Relaxed structures from a DFT study of Sc on Cu's site at the 1/2⟨110⟩ edge dislocation in Cu (Fm-3m)

They can include metastable forms and reference structures, such as a clean host or a free molecule. Learned potentials proposed many of the starting structures, and made any amorphous part.

The defect in the perfect supercell (Cu287Sc), relaxed in PBEsol with the first 48 atoms held:
288
Lattice="20.1574 0 0 10.0787 18.5157 0 0 0 8.7284" pbc="T T T"
Cu 5.039 6.172 0
Cu 7.559 6.172 0
Cu 10.079 6.172 0
Cu 12.598 6.172 0
Cu 8.819 2.057 0.727
Cu 16.378 8.229 0.727
Cu 18.898 8.229 0.727
Cu 21.417 8.229 0.727
Cu 18.898 14.401 0.727
Cu 7.559 4.115 1.455
Cu 10.079 4.115 1.455
Cu 17.638 10.287 1.455
Cu 20.157 10.287 1.455
Cu 8.819 0 2.182
Cu 6.299 6.172 2.182
Cu 8.819 6.172 2.182
Cu 11.339 6.172 2.182
Cu 18.898 12.344 2.182
Cu 15.118 8.229 2.91
Cu 17.638 8.229 2.91
Cu 20.157 8.229 2.91
Cu 22.677 8.229 2.91
Cu 8.819 4.115 3.637
Cu 18.898 10.287 3.637
Cu 5.039 6.172 4.364
Cu 7.559 6.172 4.364
Cu 10.079 6.172 4.364
Cu 12.598 6.172 4.364
Cu 8.819 2.057 5.092
Cu 16.378 8.229 5.092
Cu 18.898 8.229 5.092
Cu 21.417 8.229 5.092
Cu 18.898 14.401 5.092
Cu 7.559 4.115 5.819
Cu 10.079 4.115 5.819
Cu 17.638 10.287 5.819
Cu 20.157 10.287 5.819
Cu 8.819 0 6.546
Cu 6.299 6.172 6.546
Cu 8.819 6.172 6.546
Cu 11.339 6.172 6.546
Cu 18.898 12.344 6.546
Cu 15.118 8.229 7.274
Cu 17.638 8.229 7.274
Cu 20.157 8.229 7.274
Cu 22.677 8.229 7.274
Cu 8.819 4.115 8.001
Cu 18.898 10.287 8.001
Cu 2.544 0.011 0.005
Cu 5.052 0.004 0.002
Cu 7.563 0.002 0.001
Cu 10.075 0.002 0.002
Cu 12.586 0.003 0.003
Cu 15.094 0.009 0.005
Cu 0.044 0.074 0.016
Cu 17.593 0.071 0.016
Cu 7.557 12.32 0.012
Cu 10.083 12.319 0.011
Cu 12.6 12.343 0.002
Cu 15.121 12.343 0
Cu 22.676 12.343 -0.001
Cu 25.197 12.344 0.003
Cu 1.284 2.097 0.733
Cu 3.789 2.064 0.73
Cu 6.303 2.06 0.73
Cu 11.335 2.059 0.73
Cu 13.848 2.063 0.73
Cu 16.353 2.096 0.733
Cu 18.896 2.085 0.719
Cu 6.299 8.227 0.731
Cu 8.819 8.223 0.733
Cu 11.339 8.226 0.731
Cu 13.859 8.23 0.729
Cu 23.937 8.23 0.728
Cu 11.333 14.409 0.725
Cu 13.863 14.4 0.726
Cu 16.383 14.4 0.726
Cu 21.413 14.4 0.726
Cu 23.934 14.401 0.726
Cu 26.466 14.408 0.724
Cu 8.82 14.332 0.781
Cu 17.635 4.127 1.449
Cu 20.159 4.127 1.449
Cu 2.53 4.131 1.458
Cu 5.042 4.117 1.456
Cu 12.595 4.117 1.456
Cu 15.107 4.131 1.458
Cu 7.559 10.278 1.464
Cu 10.08 10.278 1.464
Cu 12.599 10.287 1.457
Cu 15.119 10.287 1.454
Cu 22.677 10.286 1.454
Cu 25.197 10.286 1.458
Cu 10.126 16.46 1.52
Cu 12.631 16.462 1.451
Cu 15.134 16.46 1.459
Cu 17.642 16.459 1.456
Cu 20.153 16.459 1.455
Cu 22.663 16.459 1.459
Cu 25.166 16.461 1.451
Cu 27.674 16.457 1.519
Cu 1.281 0.013 2.185
Cu 3.795 0.006 2.187
Cu 6.306 0.003 2.186
Cu 11.332 0.003 2.185
Cu 13.843 0.005 2.187
Cu 16.359 0.01 2.185
Cu 3.783 6.178 2.184
Cu 13.854 6.178 2.185
Cu 16.377 6.177 2.18
Cu 18.897 6.181 2.176
Cu 21.418 6.176 2.18
Cu 8.82 12.31 2.218
Cu 11.339 12.344 2.188
Cu 13.86 12.344 2.18
Cu 16.381 12.343 2.179
Cu 21.416 12.343 2.179
Cu 23.936 12.343 2.18
Cu 26.457 12.344 2.188
Cu 28.976 18.511 2.154
Cu 2.527 2.063 2.911
Cu 5.045 2.061 2.913
Cu 7.561 2.059 2.911
Cu 10.076 2.059 2.911
Cu 12.592 2.06 2.914
Cu 15.11 2.062 2.911
Cu 17.635 2.062 2.895
Cu 20.158 2.061 2.894
Cu 5.04 8.231 2.912
Cu 7.559 8.226 2.913
Cu 10.079 8.225 2.914
Cu 12.598 8.231 2.912
Cu 10.084 14.394 2.934
Cu 12.607 14.399 2.906
Cu 15.125 14.399 2.905
Cu 17.641 14.4 2.909
Cu 20.155 14.4 2.908
Cu 22.671 14.399 2.905
Cu 25.189 14.399 2.906
Cu 27.713 14.393 2.935
Cu 3.782 4.117 3.638
Cu 6.301 4.116 3.639
Cu 11.337 4.116 3.639
Cu 13.855 4.115 3.639
Cu 16.376 4.117 3.632
Cu 18.897 4.13 3.621
Cu 21.417 4.117 3.632
Cu 6.299 10.284 3.642
Cu 11.341 10.284 3.642
Cu 13.861 10.286 3.635
Cu 16.38 10.285 3.635
Cu 21.415 10.285 3.635
Cu 23.934 10.284 3.635
Cu 11.388 16.459 3.638
Cu 13.877 16.459 3.637
Cu 16.387 16.458 3.637
Cu 18.898 16.458 3.637
Cu 21.409 16.459 3.637
Cu 23.918 16.458 3.637
Cu 26.408 16.458 3.637
Cu 28.976 16.458 3.637
Cu 8.82 10.271 3.653
Cu 0.004 0.007 4.34
Cu 17.633 0.007 4.341
Cu 2.528 0.002 4.368
Cu 5.046 0.003 4.369
Cu 7.562 0.002 4.365
Cu 10.076 0.001 4.365
Cu 12.591 0.002 4.369
Cu 15.11 0.002 4.369
Cu 15.119 6.17 4.362
Cu 17.637 6.176 4.36
Cu 20.158 6.175 4.361
Cu 22.676 6.17 4.362
Cu 7.559 12.339 4.38
Cu 10.082 12.339 4.38
Cu 12.607 12.339 4.363
Cu 15.125 12.341 4.36
Cu 17.64 12.342 4.363
Cu 20.156 12.342 4.363
Cu 22.672 12.34 4.361
Cu 25.189 12.337 4.363
Cu 1.26 2.057 5.086
Cu 3.781 2.058 5.094
Cu 6.301 2.058 5.094
Cu 11.336 2.058 5.094
Cu 13.857 2.057 5.094
Cu 16.378 2.057 5.086
Cu 18.897 2.09 5.056
Cu 6.298 8.225 5.094
Cu 8.819 8.22 5.098
Cu 11.34 8.224 5.094
Cu 13.862 8.223 5.089
Cu 23.933 8.223 5.09
Cu 8.819 14.405 5.12
Cu 11.358 14.391 5.09
Cu 13.874 14.396 5.087
Cu 16.385 14.399 5.088
Cu 21.411 14.398 5.088
Cu 23.922 14.395 5.087
Cu 26.436 14.388 5.089
Cu 2.52 4.115 5.816
Cu 5.04 4.115 5.82
Cu 12.598 4.114 5.82
Cu 15.118 4.114 5.817
Cu 17.637 4.123 5.81
Cu 20.157 4.122 5.81
Cu 7.558 10.274 5.825
Cu 10.082 10.274 5.825
Cu 12.61 10.27 5.816
Cu 15.122 10.284 5.817
Cu 22.674 10.284 5.818
Cu 25.187 10.27 5.816
Cu 10.121 16.459 5.756
Cu 12.63 16.455 5.823
Cu 15.133 16.458 5.815
Cu 17.642 16.458 5.819
Cu 20.154 16.458 5.818
Cu 22.662 16.457 5.815
Cu 25.164 16.454 5.823
Cu 27.67 16.456 5.755
Cu 3.783 0 6.548
Cu 6.304 0.001 6.548
Cu 11.334 0.002 6.548
Cu 13.854 0.001 6.548
Cu 18.896 0.069 6.493
Cu 3.779 6.171 6.546
Cu 13.858 6.171 6.545
Cu 16.378 6.175 6.543
Cu 18.897 6.178 6.541
Cu 21.417 6.174 6.543
Cu 11.364 12.305 6.541
Cu 13.869 12.338 6.544
Cu 16.382 12.342 6.544
Cu 21.414 12.342 6.544
Cu 23.928 12.337 6.545
Cu 26.433 12.304 6.541
Cu 26.462 18.508 6.55
Cu 8.82 12.316 6.555
Cu 11.33 18.508 6.55
Cu 2.52 2.057 7.272
Cu 5.041 2.058 7.275
Cu 7.559 2.059 7.275
Cu 10.077 2.059 7.274
Cu 12.596 2.058 7.274
Cu 15.117 2.058 7.272
Cu 17.634 2.082 7.263
Cu 20.16 2.081 7.262
Cu 5.038 8.226 7.275
Cu 7.558 8.223 7.277
Cu 10.08 8.223 7.277
Cu 12.6 8.226 7.276
Cu 10.124 14.329 7.258
Cu 27.673 14.326 7.258
Cu 12.623 14.392 7.269
Cu 15.13 14.398 7.271
Cu 17.641 14.399 7.272
Cu 20.154 14.399 7.272
Cu 22.665 14.397 7.272
Cu 25.173 14.39 7.269
Cu 3.781 4.117 8
Cu 6.3 4.115 8.001
Cu 11.338 4.115 8.001
Cu 13.856 4.116 8.001
Cu 16.375 4.125 7.997
Cu 18.897 4.131 7.993
Cu 21.419 4.124 7.996
Cu 6.297 10.277 8.006
Cu 8.82 10.27 8.009
Cu 11.342 10.276 8.006
Cu 13.861 10.285 8.001
Cu 16.379 10.286 8.001
Cu 21.417 10.286 8.001
Cu 23.936 10.284 8.002
Cu 11.425 16.46 8.003
Cu 13.911 16.459 8.002
Cu 16.397 16.459 8
Cu 18.898 16.459 8.001
Cu 21.399 16.458 8.002
Cu 23.885 16.458 8.001
Cu 26.371 16.457 8
Sc 28.977 16.458 8.002
Cu 15.116 6.175 8.727
Cu 17.637 6.178 8.725
Cu 20.158 6.178 8.725
Cu 22.678 6.175 8.727
Cu 17.64 12.342 8.728
Cu 20.157 12.343 8.727
